Relaxed structures from a DFT study of a free-standing 0.72 nm thick (110) film of Al3Sc (Pm-3m); 5 atomic layers, both faces Al-terminated, with 4.2 F atoms/nm² adsorbed in an ordered layer on the top face

They can include metastable forms, forms that only their symmetry keeps from distorting, and reference structures, such as a clean host or a free molecule. Many lattices were held, and may come from another functional.

A film (8 Al, 1 F and 2 Sc atoms), relaxed in PBEsol:
11
Lattice="4.0866 0 0 0 5.7793 0 0 0 20.8" pbc="T T F"
Al 2.238 1.608 7.45
Al 2.238 4.521 7.48
Al 0.195 0.174 8.586
Sc 0.194 3.064 8.91
Al 2.236 1.583 10.21
Al 2.236 4.473 10.277
Sc 0.191 0.151 11.578
Al 0.189 3.078 11.917
Al 2.233 1.591 12.942
Al 2.233 4.498 13.258
F 2.217 4.182 14.91

A film (8 Al, 1 F and 2 Sc atoms), relaxed in PBEsol:
11
Lattice="4.0866 0 0 0 5.7793 0 0 0 20.8" pbc="T T F"
Al 1.925 1.404 7.474
Al 1.925 4.379 7.474
Al 3.968 0.002 8.664
Sc 3.968 2.892 8.922
Al 1.925 1.443 10.294
Al 1.925 4.34 10.294
Sc 3.968 0.002 11.709
Al 3.968 2.892 11.837
Al 1.925 1.461 13.162
Al 1.925 4.322 13.162
F 1.925 2.892 14.411

A film (8 Al, 1 F and 2 Sc atoms), relaxed in r2SCAN:
11
Lattice="4.0866 0 0 0 5.7793 0 0 0 20.8" pbc="T T F"
Al 1.925 1.394 7.472
Al 1.925 4.389 7.472
Al 3.968 0.002 8.655
Sc 3.968 2.892 8.918
Al 1.925 1.447 10.296
Al 1.925 4.336 10.296
Sc 3.968 0.002 11.72
Al 3.968 2.892 11.832
Al 1.925 1.468 13.171
Al 1.925 4.315 13.171
F 1.925 2.892 14.4

A film (8 Al, 1 F and 2 Sc atoms), relaxed in r2SCAN:
11
Lattice="4.0866 0 0 0 5.7793 0 0 0 20.8" pbc="T T F"
Al 1.955 1.338 7.542
Al 1.955 4.275 7.513
Al 3.998 5.698 8.639
Sc 3.998 2.805 8.969
Al 1.955 1.396 10.339
Al 1.955 4.291 10.277
Sc 3.998 5.726 11.663
Al 3.998 2.798 12.006
Al 1.955 4.273 13.01
Al 1.955 1.394 13.357
F 1.955 1.672 15.007
